Relaxed surfaces of Si25Zr17S4Sc2Ga3Cu6 (Amm2)

Miller indices refer to the conventional cell with roughly a = 3.7 Å, b = 3.7 Å, c = 137.9 Å. A slab's termination, or an adsorbate's site, needn't be the most stable one. Unless it was free, the lattice is the bulk crystal's, which may come from another functional.

A (001) slab (6 Cu, 3 Ga, 4 S, 2 Sc, 25 Si and 17 Zr atoms), relaxed in r2SCAN with the first 53 atoms held:
57
Lattice="3.6891 0 0 0 3.6965 0 0 0 82.4313" pbc="T T F"
S 0 1.848 6.188
Zr 1.845 0 7.086
Si 0 0 9.241
Si 1.845 1.848 9.241
Zr 0 1.848 11.375
Si 1.845 0 12.244
Cu 0 0 13.793
Cu 1.845 1.848 13.788
Si 0 1.848 15.185
Zr 1.845 0 16.332
Si 0 1.848 17.492
Cu 0 0 18.883
Cu 1.845 1.848 18.886
Si 1.845 0 20.441
Zr 0 1.848 21.277
Si 0 0 23.425
Si 1.845 1.848 23.426
Zr 1.845 0 25.552
Si 0 1.848 26.47
Cu 0 0 27.962
Cu 1.845 1.848 27.974
Si 1.845 0 29.52
Zr 0 1.848 30.312
Ga 0 0 32.528
Si 1.845 1.848 32.505
Zr 1.845 0 34.749
Si 0 1.848 35.444
Si 1.845 1.848 37.012
Zr 0 0 37.723
Zr 1.845 1.848 39.804
Si 0 0 40.501
Si 1.845 0 42.05
Zr 0 1.848 42.741
Zr 1.845 0 44.819
Si 0 1.848 45.545
Si 1.845 1.848 47.154
Zr 0 0 47.749
Ga 1.845 0 50.029
Ga 0 1.848 50.081
Zr 1.845 1.848 52.357
Si 0 0 52.946
Si 1.845 0 54.559
Zr 0 1.848 55.27
Zr 1.845 0 57.366
Si 0 1.848 58.05
Si 1.845 1.848 59.586
Zr 0 0 60.4
Si 1.845 0 62.56
Si 0 1.848 62.589
Sc 1.845 1.848 64.892
S 0 0 65.63
S 1.845 1.848 67.592
Zr 0 0 68.377
Si 1.845 0 70.607
Si 0 1.848 70.608
Sc 1.845 1.848 72.941
S 0 0 73.704

A (001) slab with H added as an adsorbate (12 Cu, 6 Ga, 1 H, 8 S, 4 Sc, 50 Si and 34 Zr atoms), relaxed in r2SCAN with the first 106 atoms held:
115
Lattice="3.6891 3.6965 0 -3.6891 3.6965 0 0 0 82.4313" pbc="T T F"
S 0 1.848 6.188
S 0 5.545 6.188
Zr -1.845 3.696 7.086
Zr 1.845 3.696 7.086
Si 0 0 9.241
Si -1.845 1.848 9.241
Si 1.845 1.848 9.241
Si 0 3.696 9.241
Zr 0 1.848 11.375
Zr 0 5.545 11.375
Si -1.845 3.696 12.244
Si 1.845 3.696 12.244
Cu 0 0 13.793
Cu -1.845 1.848 13.788
Cu 1.845 1.848 13.788
Cu 0 3.696 13.793
Si 0 1.848 15.185
Si 0 5.545 15.185
Zr -1.845 3.696 16.332
Zr 1.845 3.696 16.332
Si 0 1.848 17.492
Si 0 5.545 17.492
Cu 0 0 18.883
Cu -1.845 1.848 18.886
Cu 1.845 1.848 18.886
Cu 0 3.696 18.883
Si -1.845 3.696 20.441
Si 1.845 3.696 20.441
Zr 0 1.848 21.277
Zr 0 5.545 21.277
Si 0 0 23.425
Si -1.845 1.848 23.426
Si 1.845 1.848 23.426
Si 0 3.696 23.425
Zr -1.845 3.696 25.552
Zr 1.845 3.696 25.552
Si 0 1.848 26.47
Si 0 5.545 26.47
Cu 0 0 27.962
Cu -1.845 1.848 27.974
Cu 1.845 1.848 27.974
Cu 0 3.696 27.962
Si -1.845 3.696 29.52
Si 1.845 3.696 29.52
Zr 0 1.848 30.312
Zr 0 5.545 30.312
Ga 0 0 32.528
Si -1.845 1.848 32.505
Si 1.845 1.848 32.505
Ga 0 3.696 32.528
Zr -1.845 3.696 34.749
Zr 1.845 3.696 34.749
Si 0 1.848 35.444
Si 0 5.545 35.444
Si -1.845 1.848 37.012
Si 1.845 1.848 37.012
Zr 0 0 37.723
Zr 0 3.696 37.723
Zr -1.845 1.848 39.804
Zr 1.845 1.848 39.804
Si 0 0 40.501
Si 0 3.696 40.501
Si -1.845 3.696 42.05
Si 1.845 3.696 42.05
Zr 0 1.848 42.741
Zr 0 5.545 42.741
Zr -1.845 3.696 44.819
Zr 1.845 3.696 44.819
Si 0 1.848 45.545
Si 0 5.545 45.545
Si -1.845 1.848 47.154
Si 1.845 1.848 47.154
Zr 0 0 47.749
Zr 0 3.696 47.749
Ga -1.845 3.696 50.029
Ga 1.845 3.696 50.029
Ga 0 1.848 50.081
Ga 0 5.545 50.081
Zr -1.845 1.848 52.357
Zr 1.845 1.848 52.357
Si 0 0 52.946
Si 0 3.696 52.946
Si -1.845 3.696 54.559
Si 1.845 3.696 54.559
Zr 0 1.848 55.27
Zr 0 5.545 55.27
Zr -1.845 3.696 57.366
Zr 1.845 3.696 57.366
Si 0 1.848 58.05
Si 0 5.545 58.05
Si -1.845 1.848 59.586
Si 1.845 1.848 59.586
Zr 0 0 60.4
Zr 0 3.696 60.4
Si 0 1.848 62.589
Si -1.845 3.696 62.56
Si 1.845 3.696 62.56
Si 0 5.545 62.589
Sc -1.845 1.848 64.892
Sc 1.845 1.848 64.892
S 0 0 65.63
S 0 3.696 65.63
S -1.845 1.848 67.592
S 1.845 1.848 67.592
Zr 0 0 68.377
Zr 0 3.696 68.377
Si 0 1.84 70.593
Si -1.852 3.696 70.593
Si 1.852 3.696 70.593
Si 0 5.553 70.593
Sc -1.845 1.848 72.788
Sc 1.845 1.848 72.788
S 0 0 73.656
S 0 3.696 73.711
H 0 0 75.007

A (001) slab with H added as an adsorbate (12 Cu, 6 Ga, 1 H, 8 S, 4 Sc, 50 Si and 34 Zr atoms), relaxed in r2SCAN with the first 106 atoms held:
115
Lattice="3.6891 3.6965 0 -3.6891 3.6965 0 0 0 82.4313" pbc="T T F"
S 0 0 6.227
S 0 3.696 6.227
Sc -1.845 1.848 6.992
Sc 1.845 1.848 6.992
Si 0 1.848 9.317
Si -1.845 3.696 9.331
Si 1.845 3.696 9.331
Si 0 5.545 9.317
Zr 0 0 11.554
Zr 0 3.696 11.554
S -1.845 1.848 12.34
S 1.845 1.848 12.34
S 0 0 14.302
S 0 3.696 14.302
Sc -1.845 1.848 15.039
Sc 1.845 1.848 15.039
Si 0 1.848 17.342
Si 0 5.545 17.342
Si -1.845 3.696 17.372
Si 1.845 3.696 17.372
Zr 0 0 19.531
Zr 0 3.696 19.531
Si -1.845 1.848 20.345
Si 1.845 1.848 20.345
Si 0 1.848 21.882
Si 0 5.545 21.882
Zr -1.845 3.696 22.565
Zr 1.845 3.696 22.565
Zr 0 1.848 24.661
Zr 0 5.545 24.661
Si -1.845 3.696 25.372
Si 1.845 3.696 25.372
Si 0 0 26.985
Si 0 3.696 26.985
Zr -1.845 1.848 27.574
Zr 1.845 1.848 27.574
Ga 0 1.848 29.85
Ga 0 5.545 29.85
Ga -1.845 3.696 29.902
Ga 1.845 3.696 29.902
Zr 0 0 32.182
Zr 0 3.696 32.182
Si -1.845 1.848 32.777
Si 1.845 1.848 32.777
Si 0 1.848 34.386
Si 0 5.545 34.386
Zr -1.845 3.696 35.112
Zr 1.845 3.696 35.112
Zr 0 1.848 37.19
Zr 0 5.545 37.19
Si -1.845 3.696 37.882
Si 1.845 3.696 37.882
Si 0 0 39.43
Si 0 3.696 39.43
Zr -1.845 1.848 40.127
Zr 1.845 1.848 40.127
Zr 0 0 42.208
Zr 0 3.696 42.208
Si -1.845 1.848 42.919
Si 1.845 1.848 42.919
Si 0 1.848 44.487
Si 0 5.545 44.487
Zr -1.845 3.696 45.182
Zr 1.845 3.696 45.182
Ga 0 0 47.403
Si -1.845 1.848 47.427
Si 1.845 1.848 47.427
Ga 0 3.696 47.403
Zr 0 1.848 49.619
Zr 0 5.545 49.619
Si -1.845 3.696 50.412
Si 1.845 3.696 50.412
Cu 0 0 51.969
Cu -1.845 1.848 51.957
Cu 1.845 1.848 51.957
Cu 0 3.696 51.969
Si 0 1.848 53.461
Si 0 5.545 53.461
Zr -1.845 3.696 54.379
Zr 1.845 3.696 54.379
Si 0 0 56.507
Si -1.845 1.848 56.506
Si 1.845 1.848 56.506
Si 0 3.696 56.507
Zr 0 1.848 58.654
Zr 0 5.545 58.654
Si -1.845 3.696 59.49
Si 1.845 3.696 59.49
Cu 0 0 61.049
Cu -1.845 1.848 61.045
Cu 1.845 1.848 61.045
Cu 0 3.696 61.049
Si 0 1.848 62.439
Si 0 5.545 62.439
Zr -1.845 3.696 63.6
Zr 1.845 3.696 63.6
Si 0 1.848 64.747
Si 0 5.545 64.747
Cu 0 0 66.139
Cu -1.845 1.848 66.144
Cu 1.845 1.848 66.144
Cu 0 3.696 66.139
Si -1.845 3.696 67.687
Si 1.845 3.696 67.687
Zr 0 1.848 68.556
Zr 0 5.545 68.556
Si -1.844 1.848 70.552
Si -0.001 0.001 70.699
Si 1.845 1.848 70.697
Si -0.001 3.696 70.699
H -1.834 1.848 72.117
Zr 1.843 3.621 72.866
Zr -1.847 3.772 72.866
S 0.049 1.848 73.859
S -0.059 5.545 73.858

A (001) slab with CO added as an adsorbate (1 C, 12 Cu, 6 Ga, 1 O, 8 S, 4 Sc, 50 Si and 34 Zr atoms), relaxed in r2SCAN with the first 106 atoms held:
116
Lattice="3.6891 3.6965 0 -3.6891 3.6965 0 0 0 82.4313" pbc="T T F"
S 0 0 6.227
S 0 3.696 6.227
Sc -1.845 1.848 6.992
Sc 1.845 1.848 6.992
Si 0 1.848 9.317
Si -1.845 3.696 9.331
Si 1.845 3.696 9.331
Si 0 5.545 9.317
Zr 0 0 11.554
Zr 0 3.696 11.554
S -1.845 1.848 12.34
S 1.845 1.848 12.34
S 0 0 14.302
S 0 3.696 14.302
Sc -1.845 1.848 15.039
Sc 1.845 1.848 15.039
Si 0 1.848 17.342
Si 0 5.545 17.342
Si -1.845 3.696 17.372
Si 1.845 3.696 17.372
Zr 0 0 19.531
Zr 0 3.696 19.531
Si -1.845 1.848 20.345
Si 1.845 1.848 20.345
Si 0 1.848 21.882
Si 0 5.545 21.882
Zr -1.845 3.696 22.565
Zr 1.845 3.696 22.565
Zr 0 1.848 24.661
Zr 0 5.545 24.661
Si -1.845 3.696 25.372
Si 1.845 3.696 25.372
Si 0 0 26.985
Si 0 3.696 26.985
Zr -1.845 1.848 27.574
Zr 1.845 1.848 27.574
Ga 0 1.848 29.85
Ga 0 5.545 29.85
Ga -1.845 3.696 29.902
Ga 1.845 3.696 29.902
Zr 0 0 32.182
Zr 0 3.696 32.182
Si -1.845 1.848 32.777
Si 1.845 1.848 32.777
Si 0 1.848 34.386
Si 0 5.545 34.386
Zr -1.845 3.696 35.112
Zr 1.845 3.696 35.112
Zr 0 1.848 37.19
Zr 0 5.545 37.19
Si -1.845 3.696 37.882
Si 1.845 3.696 37.882
Si 0 0 39.43
Si 0 3.696 39.43
Zr -1.845 1.848 40.127
Zr 1.845 1.848 40.127
Zr 0 0 42.208
Zr 0 3.696 42.208
Si -1.845 1.848 42.919
Si 1.845 1.848 42.919
Si 0 1.848 44.487
Si 0 5.545 44.487
Zr -1.845 3.696 45.182
Zr 1.845 3.696 45.182
Ga 0 0 47.403
Si -1.845 1.848 47.427
Si 1.845 1.848 47.427
Ga 0 3.696 47.403
Zr 0 1.848 49.619
Zr 0 5.545 49.619
Si -1.845 3.696 50.412
Si 1.845 3.696 50.412
Cu 0 0 51.969
Cu -1.845 1.848 51.957
Cu 1.845 1.848 51.957
Cu 0 3.696 51.969
Si 0 1.848 53.461
Si 0 5.545 53.461
Zr -1.845 3.696 54.379
Zr 1.845 3.696 54.379
Si 0 0 56.507
Si -1.845 1.848 56.506
Si 1.845 1.848 56.506
Si 0 3.696 56.507
Zr 0 1.848 58.654
Zr 0 5.545 58.654
Si -1.845 3.696 59.49
Si 1.845 3.696 59.49
Cu 0 0 61.049
Cu -1.845 1.848 61.045
Cu 1.845 1.848 61.045
Cu 0 3.696 61.049
Si 0 1.848 62.439
Si 0 5.545 62.439
Zr -1.845 3.696 63.6
Zr 1.845 3.696 63.6
Si 0 1.848 64.747
Si 0 5.545 64.747
Cu 0 0 66.139
Cu -1.845 1.848 66.144
Cu 1.845 1.848 66.144
Cu 0 3.696 66.139
Si -1.845 3.696 67.687
Si 1.845 3.696 67.687
Zr 0 1.848 68.556
Zr 0 5.545 68.556
Si 1.845 1.856 70.7
Si 0.006 3.697 70.699
Si 3.682 3.697 70.697
Si 1.845 5.538 70.696
Zr -1.845 3.695 72.872
Zr 1.845 3.699 72.872
S 0.003 1.851 73.769
S -0.005 5.543 73.769
C -1.837 3.692 75.283
O -1.833 3.69 76.411

A (001) slab with CO added as an adsorbate (1 C, 12 Cu, 6 Ga, 1 O, 8 S, 4 Sc, 50 Si and 34 Zr atoms), relaxed in r2SCAN with the first 106 atoms held:
116
Lattice="3.6891 3.6965 0 -3.6891 3.6965 0 0 0 82.4313" pbc="T T F"
S 0 1.848 6.188
S 0 5.545 6.188
Zr -1.845 3.696 7.086
Zr 1.845 3.696 7.086
Si 0 0 9.241
Si -1.845 1.848 9.241
Si 1.845 1.848 9.241
Si 0 3.696 9.241
Zr 0 1.848 11.375
Zr 0 5.545 11.375
Si -1.845 3.696 12.244
Si 1.845 3.696 12.244
Cu 0 0 13.793
Cu -1.845 1.848 13.788
Cu 1.845 1.848 13.788
Cu 0 3.696 13.793
Si 0 1.848 15.185
Si 0 5.545 15.185
Zr -1.845 3.696 16.332
Zr 1.845 3.696 16.332
Si 0 1.848 17.492
Si 0 5.545 17.492
Cu 0 0 18.883
Cu -1.845 1.848 18.886
Cu 1.845 1.848 18.886
Cu 0 3.696 18.883
Si -1.845 3.696 20.441
Si 1.845 3.696 20.441
Zr 0 1.848 21.277
Zr 0 5.545 21.277
Si 0 0 23.425
Si -1.845 1.848 23.426
Si 1.845 1.848 23.426
Si 0 3.696 23.425
Zr -1.845 3.696 25.552
Zr 1.845 3.696 25.552
Si 0 1.848 26.47
Si 0 5.545 26.47
Cu 0 0 27.962
Cu -1.845 1.848 27.974
Cu 1.845 1.848 27.974
Cu 0 3.696 27.962
Si -1.845 3.696 29.52
Si 1.845 3.696 29.52
Zr 0 1.848 30.312
Zr 0 5.545 30.312
Ga 0 0 32.528
Si -1.845 1.848 32.505
Si 1.845 1.848 32.505
Ga 0 3.696 32.528
Zr -1.845 3.696 34.749
Zr 1.845 3.696 34.749
Si 0 1.848 35.444
Si 0 5.545 35.444
Si -1.845 1.848 37.012
Si 1.845 1.848 37.012
Zr 0 0 37.723
Zr 0 3.696 37.723
Zr -1.845 1.848 39.804
Zr 1.845 1.848 39.804
Si 0 0 40.501
Si 0 3.696 40.501
Si -1.845 3.696 42.05
Si 1.845 3.696 42.05
Zr 0 1.848 42.741
Zr 0 5.545 42.741
Zr -1.845 3.696 44.819
Zr 1.845 3.696 44.819
Si 0 1.848 45.545
Si 0 5.545 45.545
Si -1.845 1.848 47.154
Si 1.845 1.848 47.154
Zr 0 0 47.749
Zr 0 3.696 47.749
Ga -1.845 3.696 50.029
Ga 1.845 3.696 50.029
Ga 0 1.848 50.081
Ga 0 5.545 50.081
Zr -1.845 1.848 52.357
Zr 1.845 1.848 52.357
Si 0 0 52.946
Si 0 3.696 52.946
Si -1.845 3.696 54.559
Si 1.845 3.696 54.559
Zr 0 1.848 55.27
Zr 0 5.545 55.27
Zr -1.845 3.696 57.366
Zr 1.845 3.696 57.366
Si 0 1.848 58.05
Si 0 5.545 58.05
Si -1.845 1.848 59.586
Si 1.845 1.848 59.586
Zr 0 0 60.4
Zr 0 3.696 60.4
Si 0 1.848 62.589
Si -1.845 3.696 62.56
Si 1.845 3.696 62.56
Si 0 5.545 62.589
Sc -1.845 1.848 64.892
Sc 1.845 1.848 64.892
S 0 0 65.63
S 0 3.696 65.63
S -1.845 1.848 67.592
S 1.845 1.848 67.592
Zr 0 0 68.377
Zr 0 3.696 68.377
Si -0.004 1.848 70.596
Si -1.845 3.691 70.596
Si 1.845 3.702 70.596
Si 0.004 5.545 70.596
Sc 1.845 5.543 72.89
Sc 1.845 1.848 72.992
S 0 0 73.702
S 0 3.696 73.702
C 1.845 1.856 75.364
O 1.845 1.856 76.491
